Relaxed structures: Pnma PtSi(101) on P6/mmm LaZn5(10-10)

3 cells of PtSi(101) on 4 of LaZn5(10-10), with [10-1] along [0001]; the film is strained by +2.5% and +0.0% in the plane and −0.8% along its normal. The learned potential PET-MAD placed the film on the substrate, for up to three pairs of terminations. DFT then relaxed up to 6 Å on each side of the interface, with the rest of the substrate held and the rest of the film rigid, and the same atoms of each slab alone.

The interface (12 La, 36 Pt, 36 Si and 60 Zn atoms), relaxed in r2SCAN+rVV10:
144
Lattice="8.3659 0 0 0 10.8196 0 0 0 38.4" pbc="T T F"
Zn 4.174 5.402 6.725
Zn 8.357 5.402 6.725
Zn 4.174 10.812 6.725
Zn 8.357 10.812 6.725
Zn 2.084 1.282 7.494
Zn 6.267 1.282 7.494
Zn 2.086 4.118 7.498
Zn 6.268 4.118 7.498
Zn 2.084 6.692 7.494
Zn 6.267 6.692 7.494
Zn 2.086 9.527 7.498
Zn 6.268 9.527 7.498
Zn 4.177 2.699 7.829
Zn 8.36 2.699 7.829
Zn 4.177 8.109 7.829
Zn 8.36 8.109 7.829
Zn 2.09 2.702 9.671
Zn 6.273 2.702 9.671
La 0.002 5.408 9.708
La 4.185 5.408 9.708
Zn 2.09 8.112 9.671
Zn 6.273 8.112 9.671
La 0.002 10.818 9.708
La 4.185 10.818 9.708
Zn -0.001 2.702 11.241
Zn 4.182 2.702 11.241
Zn -0.001 8.112 11.241
Zn 4.182 8.112 11.241
Zn 2.091 1.353 11.982
Zn 6.274 1.353 11.982
Zn 2.091 4.057 11.982
Zn 6.274 4.057 11.982
Zn 2.091 6.762 11.982
Zn 6.274 6.762 11.982
Zn 2.091 9.467 11.982
Zn 6.274 9.467 11.982
Zn 0 0 12.763
Zn 4.183 0 12.763
Zn 0 5.41 12.763
Zn 4.183 5.41 12.763
Zn 2.11 0.047 14.325
La 0.002 2.706 14.339
Zn 2.11 5.366 14.324
Zn 6.265 5.423 14.341
La 4.197 8.115 14.327
La 8.354 8.116 14.298
Zn 6.265 10.809 14.34
La 4.18 2.706 14.358
Zn 0.019 0 15.87
Zn 0.018 5.413 15.869
Zn 4.189 0.019 15.964
Zn 4.189 5.394 15.965
Zn 2.122 6.768 16.649
Zn 2.091 1.319 16.732
Zn 6.3 1.37 16.703
Zn 6.3 4.046 16.704
Zn 2.09 4.096 16.732
Zn 6.274 6.746 16.661
Zn 2.122 9.467 16.651
Zn 6.275 9.489 16.661
Zn 0.073 8.119 17.333
Zn 4.132 8.119 17.422
Zn 4.247 2.71 17.51
Zn 8.345 2.708 17.51
Zn 6.251 8.119 18.82
Zn 2.111 2.709 18.914
La 8.348 5.605 18.994
La 8.347 10.633 18.994
La 4.301 5.455 19.186
La 4.301 10.784 19.186
Zn 2.212 8.119 19.263
Zn 6.349 2.71 19.361
Pt 2.055 6.3 21.32
Si 0.389 8.12 21.329
Pt 6.3 8.121 21.317
Pt 2.056 9.937 21.32
Pt 6.324 0.963 21.389
Pt 2.116 2.71 21.404
Pt 6.324 4.459 21.389
Si 0.427 0.995 21.635
Si 0.427 4.425 21.636
Si 3.824 8.119 21.743
Si 3.891 0.955 22.082
Si 3.891 4.467 22.082
Si 5.943 6.329 22.824
Si 5.943 9.914 22.825
Si 5.964 2.711 22.939
Si 1.087 2.708 23.644
Si 1.083 6.325 23.563
Si 1.082 9.908 23.562
Pt 3.546 6.332 23.736
Pt 3.546 9.916 23.738
Pt 7.763 0.901 23.838
Pt 3.544 2.714 23.825
Pt 7.762 4.505 23.838
Pt 7.776 8.113 23.77
Pt 5.962 2.705 25.333
Pt 5.956 6.325 25.274
Pt 1.837 8.128 25.339
Pt 5.956 9.906 25.275
Pt 1.838 0.911 25.362
Pt 1.839 4.527 25.36
Si 4.282 0.878 25.48
Si 4.282 4.538 25.481
Si 4.279 8.118 25.451
Si 7.751 0.894 26.167
Si 7.751 4.5 26.167
Si 7.751 8.107 26.167
Si 1.479 2.719 26.94
Si 1.479 6.325 26.94
Si 1.479 9.932 26.94
Si 4.973 2.707 27.643
Si 4.973 6.314 27.643
Si 4.973 9.92 27.643
Pt 3.292 0.907 27.809
Pt 7.424 2.702 27.757
Pt 3.292 4.514 27.809
Pt 7.424 6.309 27.757
Pt 3.292 8.12 27.809
Pt 7.424 9.915 27.757
Pt 5.719 0.904 29.333
Pt 1.457 2.709 29.292
Pt 5.719 4.51 29.333
Pt 1.457 6.316 29.292
Pt 5.719 8.117 29.333
Pt 1.457 9.922 29.292
Si 8.214 0.905 29.544
Si 8.214 4.511 29.544
Si 8.214 8.118 29.544
Si 3.386 0.902 30.239
Si 3.386 4.509 30.239
Si 3.386 8.115 30.239
Si 5.478 2.705 31.167
Si 5.478 6.311 31.167
Si 5.478 9.918 31.167
Pt 7.34 0.904 31.68
Pt 3.061 2.705 31.651
Pt 7.34 4.511 31.68
Pt 3.061 6.311 31.651
Pt 7.34 8.117 31.68
Pt 3.061 9.918 31.651
Si 0.588 2.708 31.763
Si 0.588 6.315 31.763
Si 0.588 9.922 31.763

The strained slab of Pnma PtSi(101) alone (36 Pt and 36 Si atoms), relaxed in r2SCAN+rVV10:
72
Lattice="8.3659 0 0 0 10.8196 0 0 0 24" pbc="T T F"
Si 0.363 0.895 6.798
Si 0.364 4.501 6.799
Si 0.364 8.108 6.799
Pt 1.942 2.695 6.858
Pt 1.942 6.302 6.858
Pt 1.942 9.909 6.858
Pt 6.269 0.904 6.957
Pt 6.27 4.511 6.957
Pt 6.27 8.118 6.957
Si 3.847 0.905 7.396
Si 3.848 4.511 7.396
Si 3.848 8.118 7.396
Si 5.871 2.708 8.325
Si 5.871 6.314 8.325
Si 5.871 9.921 8.325
Si 1.103 2.699 9.015
Si 1.103 6.305 9.015
Si 1.103 9.912 9.015
Pt 3.553 2.713 9.245
Pt 3.554 6.319 9.245
Pt 3.553 9.926 9.245
Pt 7.875 0.892 9.275
Pt 7.875 4.498 9.275
Pt 7.875 8.105 9.275
Pt 1.891 0.913 10.833
Pt 6.026 2.7 10.753
Pt 1.891 4.52 10.833
Pt 6.026 6.306 10.753
Pt 1.891 8.126 10.833
Pt 6.026 9.913 10.753
Si 4.333 0.901 10.915
Si 4.333 4.507 10.915
Si 4.333 8.114 10.915
Si 7.801 0.89 11.614
Si 7.801 4.497 11.614
Si 7.801 8.103 11.614
Si 1.529 2.715 12.387
Si 1.529 6.322 12.387
Si 1.529 9.928 12.387
Si 5.023 2.703 13.09
Si 5.023 6.31 13.09
Si 5.023 9.916 13.09
Pt 7.474 2.698 13.204
Pt 7.474 6.305 13.204
Pt 7.474 9.911 13.204
Pt 3.341 0.904 13.256
Pt 3.341 4.51 13.256
Pt 3.341 8.117 13.256
Pt 1.506 2.705 14.739
Pt 1.506 6.312 14.739
Pt 1.506 9.918 14.739
Pt 5.769 0.9 14.78
Pt 5.769 4.507 14.78
Pt 5.769 8.113 14.78
Si 8.263 0.901 14.991
Si 8.263 4.508 14.991
Si 8.263 8.114 14.991
Si 3.436 0.898 15.686
Si 3.436 4.505 15.686
Si 3.436 8.111 15.686
Si 5.527 2.701 16.614
Si 5.527 6.308 16.614
Si 5.527 9.914 16.614
Pt 7.39 0.901 17.128
Pt 3.11 2.701 17.098
Pt 7.39 4.507 17.128
Pt 3.11 6.308 17.098
Pt 7.39 8.114 17.128
Pt 3.11 9.914 17.098
Si 0.638 2.705 17.21
Si 0.638 6.311 17.21
Si 0.638 9.918 17.21

The interface (12 La, 36 Pt, 36 Si and 60 Zn atoms), relaxed in r2SCAN+rVV10:
144
Lattice="8.3659 0 0 0 10.8196 0 0 0 38.4" pbc="T T F"
Zn 2.087 1.277 7.008
Zn 6.269 1.277 7.008
Zn 2.086 4.127 7.011
Zn 6.269 4.127 7.011
Zn 2.087 6.687 7.008
Zn 6.269 6.687 7.008
Zn 2.086 9.537 7.011
Zn 6.269 9.537 7.011
Zn 4.177 2.7 7.361
Zn 8.36 2.7 7.361
Zn 4.177 8.11 7.361
Zn 8.36 8.11 7.361
La 0 5.407 9.021
La 4.184 5.407 9.021
La 0 10.817 9.021
La 4.184 10.817 9.021
Zn 2.089 2.702 9.182
Zn 6.272 2.702 9.182
Zn 2.089 8.112 9.182
Zn 6.272 8.112 9.182
Zn 4.181 2.702 10.649
Zn 8.364 2.702 10.649
Zn 4.181 8.111 10.649
Zn 8.364 8.111 10.649
Zn 2.09 1.341 11.423
Zn 6.273 1.341 11.423
Zn 2.091 4.071 11.416
Zn 6.273 4.071 11.416
Zn 2.09 6.751 11.423
Zn 6.273 6.751 11.423
Zn 2.091 9.48 11.416
Zn 6.273 9.48 11.416
Zn 0 0 12.163
Zn 4.183 0 12.163
Zn 0 5.41 12.163
Zn 4.183 5.41 12.163
Zn 2.091 0 13.724
Zn 6.274 0 13.724
La 0 2.705 13.724
La 4.183 2.705 13.724
Zn 2.091 5.41 13.724
Zn 6.274 5.41 13.724
La 0 8.115 13.724
La 4.183 8.115 13.724
Zn 0.007 5.431 15.143
Zn 4.204 5.395 15.225
Zn 0.011 0.003 15.391
Zn 4.163 10.815 15.412
Zn 2.119 4.047 16.045
Zn 6.309 4.103 16.028
Zn 2.137 6.768 16.005
Zn 6.268 1.314 16.067
Zn 6.255 6.771 16.078
Zn 2.06 9.475 16.126
Zn 6.257 9.494 16.08
Zn 2.117 1.298 16.235
Zn 4.197 2.658 16.79
Zn 8.33 8.207 16.82
Zn 0.006 2.52 16.856
Zn 4.117 8.287 16.885
La 0.202 5.354 18.129
Zn 6.249 2.731 18.201
Zn 6.199 8.276 18.292
Zn 2.141 2.762 18.388
La 4.181 5.428 18.368
Zn 1.91 8.005 18.422
La 4.298 0.17 18.729
La 8.294 10.715 18.67
Zn 3.991 8.134 19.662
Zn 8.007 2.968 19.79
Zn 4.581 3.011 20.011
Zn 7.229 6.969 20.02
Pt 1.933 6.754 20.848
Pt 2.055 3.338 20.944
Pt 6.298 1.29 21.041
Pt 6.201 8.961 21.016
Pt 6.211 4.92 21.056
Pt 2.096 10.368 21.076
Si 0.329 5.029 21.237
Si 0.393 8.686 21.203
Si 0.523 1.343 21.326
Si 3.779 1.349 21.723
Si 3.8 5.097 21.65
Si 3.877 8.793 21.933
Si 5.919 6.895 22.519
Si 5.961 3.137 22.619
Si 5.926 10.525 22.724
Si 1.072 6.815 23.215
Si 1.089 3.235 23.275
Pt 3.517 3.247 23.43
Pt 3.493 6.885 23.401
Si 1.064 10.39 23.353
Pt 7.771 1.408 23.517
Pt 7.761 4.999 23.502
Pt 7.744 8.565 23.485
Pt 3.524 10.535 23.604
Pt 5.969 3.23 25.014
Pt 1.852 5.07 25.047
Pt 5.949 6.797 24.976
Pt 1.829 1.474 25.082
Pt 1.847 8.684 25.078
Pt 5.999 10.409 25.067
Si 4.292 1.465 25.231
Si 4.28 5.031 25.169
Si 4.294 8.609 25.214
Si 7.761 1.433 25.881
Si 7.761 5.04 25.881
Si 7.761 8.646 25.881
Si 1.489 3.258 26.654
Si 1.489 6.865 26.654
Si 1.489 10.471 26.654
Si 4.984 3.247 27.356
Si 4.984 6.853 27.356
Si 4.984 10.46 27.356
Pt 3.302 1.447 27.523
Pt 7.435 3.241 27.47
Pt 3.302 5.053 27.523
Pt 7.435 6.848 27.47
Pt 3.302 8.66 27.523
Pt 7.435 10.455 27.47
Pt 5.729 1.443 29.046
Pt 1.467 3.248 29.005
Pt 5.729 5.05 29.046
Pt 1.467 6.855 29.005
Pt 5.729 8.656 29.046
Pt 1.467 10.462 29.005
Si 8.224 1.444 29.257
Si 8.224 5.051 29.257
Si 8.224 8.657 29.257
Si 3.397 1.442 29.953
Si 3.397 5.048 29.953
Si 3.397 8.655 29.953
Si 5.488 3.244 30.88
Si 5.488 6.851 30.88
Si 5.488 10.457 30.88
Pt 7.35 1.444 31.394
Pt 3.071 3.244 31.365
Pt 7.35 5.05 31.394
Pt 3.071 6.851 31.365
Pt 7.35 8.657 31.394
Pt 3.071 10.457 31.365
Si 0.599 3.248 31.477
Si 0.599 6.855 31.477
Si 0.599 10.461 31.477

The interface (12 La, 36 Pt, 36 Si and 60 Zn atoms), relaxed in r2SCAN+rVV10:
144
Lattice="8.3659 0 0 0 10.8196 0 0 0 38.4" pbc="T T F"
La 4.181 2.705 7.021
La 8.364 2.705 7.021
La 4.181 8.115 7.021
La 8.364 8.115 7.021
Zn 2.088 0 7.11
Zn 6.271 0 7.11
Zn 2.088 5.41 7.11
Zn 6.271 5.41 7.11
Zn 4.179 0.002 8.559
Zn 8.362 0.002 8.559
Zn 4.179 5.412 8.559
Zn 8.362 5.412 8.559
Zn 2.088 1.387 9.332
Zn 6.271 1.387 9.332
Zn 2.088 4.02 9.329
Zn 6.271 4.02 9.329
Zn 2.088 6.797 9.332
Zn 6.271 6.797 9.332
Zn 2.088 9.43 9.329
Zn 6.271 9.43 9.329
Zn 4.18 2.704 10.118
Zn 8.363 2.704 10.118
Zn 4.18 8.114 10.118
Zn 8.363 8.114 10.118
La 0.002 0 11.648
La 4.184 0 11.648
La 0.002 5.41 11.648
La 4.184 5.41 11.648
Zn 2.089 2.702 11.655
Zn 6.271 2.702 11.655
Zn 2.089 8.112 11.655
Zn 6.271 8.112 11.655
Zn 0 2.705 13.174
Zn 4.183 2.705 13.174
Zn 0 8.115 13.174
Zn 4.183 8.115 13.174
Zn 2.091 1.353 13.955
Zn 6.274 1.353 13.955
Zn 2.091 4.057 13.955
Zn 6.274 4.057 13.955
Zn 2.091 6.762 13.955
Zn 6.274 6.762 13.955
Zn 2.091 9.467 13.955
Zn 6.274 9.467 13.955
Zn 4.183 -0.001 14.727
Zn 0.003 5.409 14.716
Zn 4.181 5.408 14.756
Zn 0.006 10.818 14.759
Zn 2.088 0.001 16.297
La 4.187 2.652 16.294
La 0.011 2.797 16.307
Zn 2.046 5.405 16.341
Zn 6.291 5.411 16.277
La 0.012 8.018 16.307
La 4.187 8.164 16.291
Zn 6.259 10.816 16.314
Zn 4.157 5.408 17.741
Zn 8.335 10.817 17.768
Zn 4.103 10.813 17.981
Zn 6.345 1.459 18.435
Zn 8.312 5.407 18.362
Zn 6.345 9.354 18.436
Zn 2.164 3.986 18.514
Zn 2.166 6.829 18.508
Zn 6.134 4.035 18.595
Zn 6.14 6.779 18.603
Zn 1.901 9.464 18.648
Zn 1.898 1.35 18.662
Zn 0.002 2.989 19.435
Zn 0.016 7.826 19.433
Zn 4.111 2.052 19.521
Zn 4.104 8.738 19.518
Pt 6.517 5.392 20.925
Pt 6.519 1.785 21.021
Pt 2.399 3.521 21.049
Pt 2.397 7.258 21.05
Pt 6.514 8.982 21.018
Pt 2.451 10.802 20.956
Si 4.918 10.797 21.147
Si 4.882 3.679 21.189
Si 4.875 7.097 21.186
Si 8.341 10.798 21.561
Si 0.007 3.565 21.796
Si 0.004 7.212 21.792
Si 2.087 5.388 22.5
Si 2.048 9.056 22.549
Si 2.051 1.723 22.551
Si 5.572 5.383 23.242
Si 5.561 1.772 23.263
Si 5.559 8.993 23.262
Pt 8.021 1.753 23.43
Pt 8.004 5.391 23.391
Pt 8.019 9.03 23.427
Pt 3.864 10.788 23.438
Pt 3.899 3.584 23.463
Pt 3.898 7.17 23.463
Pt 2.086 5.381 24.933
Pt 2.101 1.771 24.956
Pt 6.344 3.59 25.002
Pt 6.344 7.201 25.001
Pt 2.1 8.99 24.955
Pt 6.321 10.805 24.996
Si 0.419 3.577 25.135
Si 0.419 7.191 25.134
Si 0.414 10.793 25.145
Si 3.885 3.57 25.817
Si 3.885 7.177 25.817
Si 3.885 10.783 25.817
Si 5.979 1.789 26.59
Si 5.979 5.395 26.59
Si 5.979 9.002 26.59
Si 1.108 1.777 27.293
Si 1.108 5.383 27.293
Si 1.108 8.99 27.293
Pt 3.558 1.772 27.407
Pt 3.558 5.378 27.407
Pt 3.558 8.985 27.407
Pt 7.792 3.584 27.459
Pt 7.792 7.19 27.459
Pt 7.792 10.797 27.459
Pt 5.957 1.779 28.942
Pt 5.957 5.385 28.942
Pt 5.957 8.992 28.942
Pt 1.853 3.58 28.983
Pt 1.853 7.187 28.983
Pt 1.853 10.793 28.983
Si 4.348 3.581 29.194
Si 4.348 7.188 29.194
Si 4.348 10.794 29.194
Si 7.886 3.579 29.889
Si 7.886 7.185 29.889
Si 7.886 10.792 29.889
Si 1.612 1.775 30.817
Si 1.612 5.381 30.817
Si 1.612 8.988 30.817
Pt 7.561 1.775 31.301
Pt 3.474 3.581 31.331
Pt 7.561 5.381 31.301
Pt 3.474 7.187 31.331
Pt 7.561 8.988 31.301
Pt 3.474 10.794 31.331
Si 5.088 1.778 31.413
Si 5.088 5.385 31.413
Si 5.088 8.992 31.413
